Relaxed structures from a DFT study of interstitial Cu at the Ga core of the 30° Shockley partial in GaAs (F-43m)

They can include metastable forms and reference structures, such as a clean host or a free molecule. Learned potentials proposed many of the starting structures, and made any amorphous part.

The defect in the dipole's cell (As288CuGa288, charge +1), relaxed in r2SCAN:
577
Lattice="21.4436 -19.6645 0.9696 20.3312 19.6645 -0.8532 0 0 16.0337" pbc="T T T"
As 12.495 9.404 -0.358
Ga 28.718 10.231 -0.288
As 17.194 6.133 -0.184
As 24.147 6.124 -0.153
Ga 19.514 6.942 -0.152
Ga 26.45 6.941 -0.206
As 19.487 9.395 -0.164
As 26.424 9.39 -0.21
Ga 14.829 10.212 -0.233
Ga 21.803 10.209 -0.158
As 14.856 12.674 -0.205
Ga 24.113 13.479 -0.151
As 21.911 2.852 -0.072
Ga 17.26 3.683 -0.118
Ga 24.212 3.674 -0.098
As 21.804 12.662 -0.123
Ga 17.188 13.486 -0.132
As 24.137 15.932 -0.076
Ga 22.021 0.4 0.045
As 17.253 15.942 -0.046
Ga 19.584 16.777 -0.02
As 12.969 -0.456 0.142
Ga 15.214 0.414 0.053
Ga 26.856 -2.877 0.245
Ga 12.988 -2.916 0.287
As 29.292 -6.946 0.407
As 31.658 -3.613 0.436
Ga 10.729 -6.303 0.469
Ga 31.625 -6.098 0.507
As 10.757 -3.894 0.476
As 8.391 -7.002 0.594
Ga 6.099 -2.899 0.719
Ga 34.015 -2.814 0.865
As 6.139 -0.426 0.859
Ga 3.901 0.443 0.966
As 41.224 -0.424 1.098
Ga 38.937 0.412 1.16
As 4.22 2.884 1.204
As 34.16 -0.367 1.272
Ga 6.582 3.685 1.268
As 6.636 6.142 1.37
Ga 34.497 3.755 1.507
As 34.528 6.194 1.536
Ga 8.982 6.925 1.559
Ga 11.329 10.243 1.622
As 11.427 2.808 1.683
As 32.19 3 1.666
As 13.689 6.129 1.722
Ga 29.891 7.024 1.693
As 29.887 9.456 1.698
As 9.582 -0.621 1.764
Ga 13.743 3.674 1.798
As 27.618 6.134 1.787
Ga 16.016 6.945 1.806
As 16 9.402 1.785
As 22.959 9.391 1.842
Ga 18.325 10.213 1.838
Ga 25.267 10.205 1.804
As 25.261 12.655 1.834
As 18.432 2.857 1.91
As 25.379 2.855 1.908
Ga 20.742 3.672 1.92
Ga 27.674 3.678 1.872
As 20.677 6.124 1.861
Ga 22.987 6.939 1.852
As 18.339 12.669 1.875
Ga 20.659 13.487 1.893
As 30.034 -0.431 1.969
Ga 25.501 0.404 2.023
As 20.709 15.943 1.977
Ga 23.025 16.775 1.958
As 16.277 -0.415 2.114
As 23.208 -0.424 2.051
Ga 11.765 0.396 2.075
Ga 18.574 0.409 2.07
As 18.737 -16.789 2.211
Ga 21.049 -15.956 2.176
As 21.041 -3.687 2.192
Ga 16.409 -2.867 2.217
Ga 23.352 -2.875 2.196
As 21.108 -13.502 2.251
Ga 16.504 -12.665 2.311
Ga 23.428 -12.685 2.262
As 16.503 -10.217 2.334
As 23.449 -10.229 2.29
Ga 18.813 -9.404 2.291
Ga 25.774 -9.42 2.335
As 18.789 -6.953 2.274
As 25.764 -6.962 2.309
Ga 21.101 -6.14 2.259
As 14.117 -3.702 2.307
As 28.046 -3.689 2.293
Ga 30.367 -2.846 2.347
Ga 14.157 -6.154 2.352
Ga 28.09 -6.148 2.383
Ga 9.556 -3.009 2.407
Ga 32.162 0.645 2.366
As 30.449 -10.263 2.487
Ga 11.878 -9.433 2.467
As 11.862 -6.993 2.495
As 32.796 -6.945 2.546
Ga 7.231 -6.197 2.614
As 7.25 -3.754 2.669
Ga 7.494 0.414 2.746
Ga 35.137 -6.156 2.759
As 35.195 -3.696 2.848
Ga 37.551 -2.891 2.938
As 2.832 -0.425 2.975
Ga 0.548 0.421 3.035
As 37.788 -0.436 3.144
Ga 35.508 0.369 3.24
As 7.797 2.827 3.26
As 35.618 2.857 3.46
Ga 10.17 3.585 3.609
As 10.164 6.07 3.596
Ga 33.38 6.997 3.56
Ga 31.076 3.849 3.693
As 31.051 6.264 3.677
Ga 12.493 6.927 3.702
As 12.495 9.401 3.654
Ga 28.73 10.236 3.722
As 14.926 2.854 3.846
As 28.841 2.854 3.849
As 17.189 6.126 3.826
Ga 26.457 6.951 3.799
As 19.488 9.394 3.844
As 26.43 9.401 3.796
Ga 14.826 10.218 3.778
As 14.847 12.681 3.808
As 21.914 2.853 3.933
Ga 17.252 3.672 3.894
Ga 24.213 3.674 3.908
As 24.154 6.126 3.853
Ga 19.509 6.939 3.858
Ga 21.805 10.211 3.85
As 21.816 12.667 3.884
Ga 17.179 13.487 3.882
Ga 24.128 13.488 3.856
As 24.18 15.947 3.929
Ga 22.053 0.403 4.045
Ga 28.901 0.373 3.99
As 17.235 15.943 3.975
Ga 19.563 16.775 3.995
As 19.762 -0.418 4.065
As 26.619 -0.428 4.06
Ga 15.056 0.41 4.087
As 22.186 -16.783 4.174
Ga 17.582 -15.96 4.229
Ga 24.515 -15.953 4.185
As 17.577 -3.69 4.218
As 24.526 -3.696 4.223
Ga 19.877 -2.869 4.186
As 12.732 -0.435 4.198
As 17.641 -13.502 4.297
As 24.584 -13.499 4.269
Ga 19.953 -12.682 4.263
Ga 26.917 -12.688 4.333
As 19.966 -10.226 4.292
Ga 22.282 -9.412 4.29
As 15.328 -6.962 4.34
As 22.264 -6.958 4.272
Ga 17.632 -6.141 4.28
Ga 24.584 -6.15 4.298
Ga 12.94 -2.883 4.3
Ga 26.841 -2.873 4.26
As 13.05 -10.235 4.437
As 26.95 -10.226 4.353
Ga 15.351 -9.408 4.35
As 29.297 -6.939 4.413
As 31.66 -3.594 4.414
Ga 29.284 -9.414 4.463
Ga 10.67 -6.138 4.487
Ga 31.628 -6.079 4.508
As 10.637 -3.66 4.5
As 8.381 -6.984 4.605
Ga 6.168 -2.9 4.721
As 6.415 -0.438 4.817
Ga 34.041 -2.849 4.855
Ga 4.089 0.417 4.938
Ga 32.25 0.652 4.861
As 41.15 -0.424 5.128
Ga 38.864 0.416 5.2
As 4.25 2.873 5.202
As 34.373 -0.431 5.266
Ga 6.598 3.676 5.261
As 6.647 6.137 5.367
Ga 34.515 3.76 5.482
As 34.536 6.198 5.541
As 32.233 2.977 5.631
Ga 8.987 6.926 5.56
Ga 11.328 10.25 5.629
As 11.385 2.785 5.715
As 13.677 6.112 5.736
Ga 29.898 7.011 5.705
As 29.888 9.446 5.711
Ga 13.723 3.649 5.816
Ga 27.66 3.688 5.828
As 27.614 6.142 5.795
Ga 16.008 6.935 5.814
As 15.997 9.394 5.791
As 22.957 9.388 5.849
Ga 18.324 10.207 5.845
Ga 25.265 10.2 5.812
As 25.255 12.648 5.848
As 30.242 -0.357 5.947
As 18.437 2.857 5.916
As 25.37 2.855 5.917
Ga 20.746 3.672 5.926
As 20.679 6.124 5.868
Ga 22.988 6.937 5.857
As 18.342 12.664 5.878
Ga 20.662 13.487 5.896
Ga 18.59 0.408 6.042
Ga 25.473 0.402 6.047
As 20.717 15.943 5.974
Ga 23.033 16.781 5.951
As 16.3 -0.421 6.061
As 23.187 -0.425 6.076
As 18.716 -16.786 6.219
Ga 21.034 -15.954 6.186
As 21.038 -3.688 6.206
Ga 16.411 -2.872 6.21
Ga 23.347 -2.875 6.207
As 21.102 -13.499 6.26
Ga 16.507 -12.661 6.316
Ga 23.423 -12.677 6.271
As 16.505 -10.214 6.347
As 23.45 -10.222 6.298
Ga 18.814 -9.403 6.302
Ga 25.777 -9.41 6.345
As 18.787 -6.952 6.288
As 25.774 -6.951 6.317
Ga 14.161 -6.16 6.345
Ga 21.099 -6.14 6.271
As 14.119 -3.708 6.285
As 28.073 -3.664 6.293
Ga 30.397 -2.793 6.328
Ga 11.625 0.384 6.272
Ga 11.875 -9.439 6.44
As 11.864 -7 6.436
Ga 28.102 -6.127 6.388
As 30.451 -10.262 6.493
As 32.79 -6.937 6.552
Ga 7.224 -6.208 6.634
Ga 9.523 -3.007 6.625
As 7.223 -3.77 6.716
Ga 35.13 -6.15 6.778
As 35.175 -3.689 6.879
As 2.87 -0.417 6.913
Ga 7.35 0.435 6.947
Ga 37.527 -2.879 6.958
Ga 0.581 0.422 6.99
As 37.702 -0.418 7.2
As 9.515 -0.614 7.255
Ga 35.411 0.45 7.324
As 7.759 2.853 7.288
As 35.603 2.905 7.477
Ga 10.148 3.603 7.632
As 10.155 6.081 7.607
Ga 33.373 7.002 7.562
Ga 31.075 3.741 7.656
As 31.069 6.189 7.671
Ga 12.488 6.931 7.71
As 12.495 9.404 7.659
Ga 28.719 10.229 7.726
As 28.81 2.887 7.835
As 17.194 6.133 7.833
Ga 26.45 6.942 7.806
As 26.424 9.391 7.805
Ga 14.829 10.213 7.784
As 14.856 12.675 7.811
Ga 28.988 0.444 7.9
As 14.948 2.852 7.852
As 21.909 2.851 7.944
Ga 17.26 3.682 7.899
Ga 24.21 3.673 7.915
As 24.147 6.124 7.863
Ga 19.513 6.942 7.865
As 19.487 9.395 7.853
Ga 21.802 10.209 7.858
As 21.804 12.663 7.894
Ga 17.188 13.486 7.884
Ga 24.113 13.479 7.866
As 24.136 15.932 7.941
As 26.695 -0.412 8.031
As 17.252 15.942 7.969
Ga 19.583 16.778 7.996
As 19.721 -0.416 8.082
Ga 15.213 0.414 8.07
Ga 22.02 0.399 8.061
As 22.194 -16.783 8.17
Ga 17.584 -15.954 8.244
Ga 24.523 -15.955 8.181
As 17.561 -3.685 8.229
As 24.539 -3.687 8.228
Ga 19.865 -2.867 8.196
As 12.968 -0.457 8.159
As 17.641 -13.498 8.307
As 24.588 -13.5 8.268
Ga 19.953 -12.679 8.274
Ga 26.923 -12.697 8.334
As 19.97 -10.224 8.301
Ga 22.286 -9.409 8.3
As 22.272 -6.954 8.28
Ga 17.62 -6.138 8.29
Ga 24.592 -6.142 8.304
Ga 12.987 -2.917 8.304
Ga 26.856 -2.862 8.254
As 13.029 -10.216 8.444
As 26.951 -10.233 8.359
Ga 15.339 -9.407 8.359
As 15.313 -6.957 8.351
As 29.294 -6.941 8.421
As 31.641 -3.591 8.42
Ga 29.284 -9.416 8.469
Ga 10.729 -6.303 8.486
Ga 31.622 -6.076 8.516
As 10.757 -3.895 8.493
As 8.391 -7.004 8.611
Ga 6.098 -2.898 8.736
Ga 33.997 -2.816 8.878
As 6.139 -0.425 8.876
Ga 3.901 0.444 8.983
As 41.224 -0.423 9.114
Ga 38.936 0.413 9.172
As 4.22 2.885 9.22
As 34.171 -0.368 9.294
Ga 6.582 3.686 9.284
As 6.637 6.143 9.387
Ga 34.5 3.76 9.516
As 34.531 6.197 9.546
Ga 8.982 6.926 9.575
Ga 11.328 10.247 9.636
As 11.427 2.809 9.7
As 32.193 3.012 9.671
As 13.689 6.129 9.739
Ga 29.903 7.008 9.677
As 29.89 9.444 9.707
As 9.582 -0.621 9.781
Ga 13.743 3.674 9.815
As 27.619 6.142 9.802
Ga 16.016 6.945 9.823
As 16 9.402 9.802
Ga 25.267 10.204 9.819
As 18.432 2.857 9.927
As 25.376 2.856 9.924
Ga 20.742 3.673 9.936
Ga 27.665 3.69 9.85
As 20.677 6.124 9.878
Ga 22.987 6.939 9.867
As 22.959 9.391 9.858
Ga 18.325 10.213 9.855
As 18.339 12.669 9.891
As 25.261 12.655 9.851
Ga 20.659 13.488 9.909
As 30.039 -0.418 9.956
Ga 25.511 0.404 10.019
As 20.709 15.943 9.993
Ga 23.025 16.775 9.974
As 16.276 -0.415 10.13
As 23.215 -0.422 10.064
Ga 11.765 0.396 10.092
Ga 18.573 0.409 10.086
As 18.735 -16.788 10.22
Ga 21.048 -15.956 10.19
As 21.044 -3.685 10.209
Ga 16.409 -2.867 10.234
Ga 23.355 -2.872 10.211
As 21.109 -13.501 10.266
Ga 16.505 -12.663 10.325
Ga 23.429 -12.684 10.278
As 16.504 -10.215 10.35
As 23.45 -10.228 10.306
Ga 18.814 -9.403 10.307
As 18.79 -6.951 10.291
As 25.767 -6.959 10.325
Ga 21.102 -6.138 10.275
As 14.117 -3.703 10.323
As 28.049 -3.684 10.303
Ga 30.369 -2.836 10.346
Ga 32.159 0.667 10.31
Ga 25.775 -9.417 10.351
Ga 14.157 -6.156 10.368
Ga 28.093 -6.143 10.398
Ga 9.556 -3.009 10.424
As 30.449 -10.261 10.503
Ga 11.877 -9.437 10.481
As 11.862 -6.996 10.512
As 32.795 -6.94 10.554
Ga 7.231 -6.197 10.629
As 7.25 -3.754 10.685
Ga 35.136 -6.154 10.774
Ga 7.493 0.414 10.763
As 35.192 -3.694 10.859
Ga 37.55 -2.893 10.953
As 2.832 -0.425 10.991
Ga 0.549 0.421 11.051
As 37.797 -0.439 11.161
Ga 35.52 0.366 11.257
As 7.796 2.827 11.277
As 35.629 2.856 11.466
Ga 10.17 3.585 11.626
As 10.164 6.07 11.612
Ga 33.385 6.994 11.57
Ga 31.05 3.864 11.659
As 31.05 6.275 11.685
Ga 12.492 6.928 11.717
As 12.495 9.402 11.668
Ga 28.731 10.235 11.729
As 17.189 6.126 11.843
Ga 26.456 6.953 11.811
As 26.43 9.403 11.812
Ga 14.826 10.218 11.794
As 14.847 12.681 11.823
Ga 28.889 0.407 11.947
As 14.927 2.854 11.863
As 28.828 2.873 11.852
Ga 17.252 3.672 11.911
Ga 24.214 3.676 11.922
As 24.155 6.128 11.869
Ga 19.509 6.94 11.874
As 19.488 9.394 11.861
Ga 21.805 10.211 11.866
As 21.816 12.667 11.901
Ga 17.18 13.486 11.898
Ga 24.129 13.488 11.873
As 24.18 15.946 11.946
As 21.915 2.854 11.95
As 17.235 15.942 11.99
Ga 19.563 16.774 12.011
As 19.763 -0.418 12.08
As 26.621 -0.426 12.069
Ga 15.056 0.41 12.104
Ga 22.055 0.404 12.057
As 22.186 -16.783 12.189
Ga 17.593 -15.958 12.242
Ga 24.515 -15.952 12.201
As 17.578 -3.689 12.235
As 24.533 -3.693 12.24
Ga 19.878 -2.869 12.203
As 12.732 -0.435 12.215
As 17.644 -13.5 12.312
As 24.585 -13.498 12.286
Ga 19.956 -12.68 12.279
Ga 26.917 -12.688 12.35
As 19.968 -10.224 12.308
Ga 22.285 -9.41 12.307
As 22.267 -6.956 12.289
Ga 17.632 -6.14 12.296
Ga 24.587 -6.148 12.314
Ga 12.94 -2.883 12.316
Ga 26.851 -2.873 12.271
As 26.95 -10.226 12.369
Ga 15.352 -9.408 12.366
As 15.328 -6.961 12.357
As 29.298 -6.939 12.429
As 31.663 -3.594 12.425
As 13.051 -10.237 12.453
Ga 29.285 -9.414 12.479
Ga 10.67 -6.138 12.502
Ga 31.631 -6.082 12.521
As 10.637 -3.66 12.516
As 8.382 -6.986 12.618
Ga 6.168 -2.901 12.738
As 6.414 -0.438 12.834
Ga 32.289 0.658 12.786
Ga 34.044 -2.853 12.871
Ga 4.089 0.417 12.954
As 41.154 -0.425 13.145
Ga 38.869 0.416 13.218
As 4.249 2.873 13.219
As 34.386 -0.432 13.286
Ga 6.597 3.675 13.278
As 6.647 6.136 13.383
Ga 34.596 3.762 13.514
As 32.263 3.084 13.62
As 34.544 6.2 13.555
Ga 8.987 6.926 13.576
Ga 11.329 10.247 13.645
As 11.385 2.785 13.731
Ga 29.885 7.028 13.701
As 29.886 9.458 13.725
Ga 13.723 3.649 13.832
Ga 27.662 3.693 13.841
As 13.677 6.112 13.752
As 27.611 6.144 13.812
Ga 16.008 6.935 13.831
As 15.997 9.394 13.808
Ga 25.266 10.2 13.829
As 30.185 -0.443 13.926
As 18.438 2.857 13.933
As 25.372 2.86 13.935
Ga 20.747 3.673 13.943
As 20.68 6.124 13.885
Ga 22.989 6.938 13.873
As 22.958 9.388 13.866
Ga 18.324 10.207 13.862
As 25.256 12.648 13.865
As 18.342 12.664 13.896
Ga 20.662 13.486 13.913
As 20.717 15.942 13.991
Ga 23.033 16.781 13.967
As 16.302 -0.42 14.077
As 23.186 -0.424 14.09
Ga 18.592 0.409 14.058
Ga 25.468 0.409 14.05
As 18.72 -16.786 14.235
Ga 21.038 -15.954 14.203
As 21.04 -3.687 14.223
Ga 16.411 -2.872 14.227
Ga 23.35 -2.875 14.223
As 21.103 -13.499 14.277
Ga 16.516 -12.656 14.332
Ga 23.424 -12.677 14.288
As 23.451 -10.222 14.315
Ga 18.817 -9.401 14.318
As 25.774 -6.952 14.334
As 18.789 -6.95 14.305
Ga 21.1 -6.139 14.287
As 14.119 -3.707 14.301
As 28.076 -3.669 14.313
Ga 11.625 0.384 14.289
As 16.507 -10.21 14.363
Ga 25.777 -9.412 14.362
Ga 14.162 -6.158 14.362
Ga 28.103 -6.135 14.406
Ga 30.43 -2.882 14.391
As 30.451 -10.263 14.509
Ga 11.878 -9.437 14.454
As 11.865 -6.999 14.452
As 32.791 -6.94 14.567
Ga 7.225 -6.21 14.649
Ga 9.523 -3.007 14.641
As 7.224 -3.771 14.731
Ga 35.131 -6.153 14.795
As 35.178 -3.691 14.896
As 2.87 -0.417 14.931
Cu 31.126 1.461 14.936
Ga 37.531 -2.882 14.975
Ga 0.582 0.421 15.008
Ga 7.349 0.435 14.964
As 37.709 -0.421 15.217
As 9.515 -0.614 15.271
Ga 35.418 0.439 15.348
As 7.758 2.853 15.305
As 35.621 2.893 15.516
Ga 10.148 3.602 15.649
As 10.155 6.081 15.624
Ga 33.395 7.013 15.582
Ga 31.072 3.866 15.737
As 31.063 6.271 15.693
Ga 12.488 6.93 15.726
As 14.948 2.852 15.869
As 28.815 2.881 15.853
Ga 28.937 0.385 15.967
As 19.722 -0.415 16.098
As 26.651 -0.426 16.05
As 22.194 -16.784 16.188
Ga 24.523 -15.956 16.199
As 17.562 -3.683 16.245
As 24.536 -3.691 16.246
Ga 19.866 -2.866 16.213
Ga 17.6 -15.954 16.265
As 17.642 -13.498 16.325
As 24.588 -13.501 16.285
Ga 19.955 -12.679 16.291
As 19.97 -10.225 16.318
Ga 22.286 -9.41 16.317
As 22.27 -6.956 16.297
Ga 17.622 -6.136 16.307
Ga 24.59 -6.146 16.322
Ga 26.922 -12.699 16.352
As 26.95 -10.235 16.376
Ga 15.344 -9.402 16.376
As 15.314 -6.953 16.368
As 13.033 -10.207 16.461
Ga 29.283 -9.42 16.487
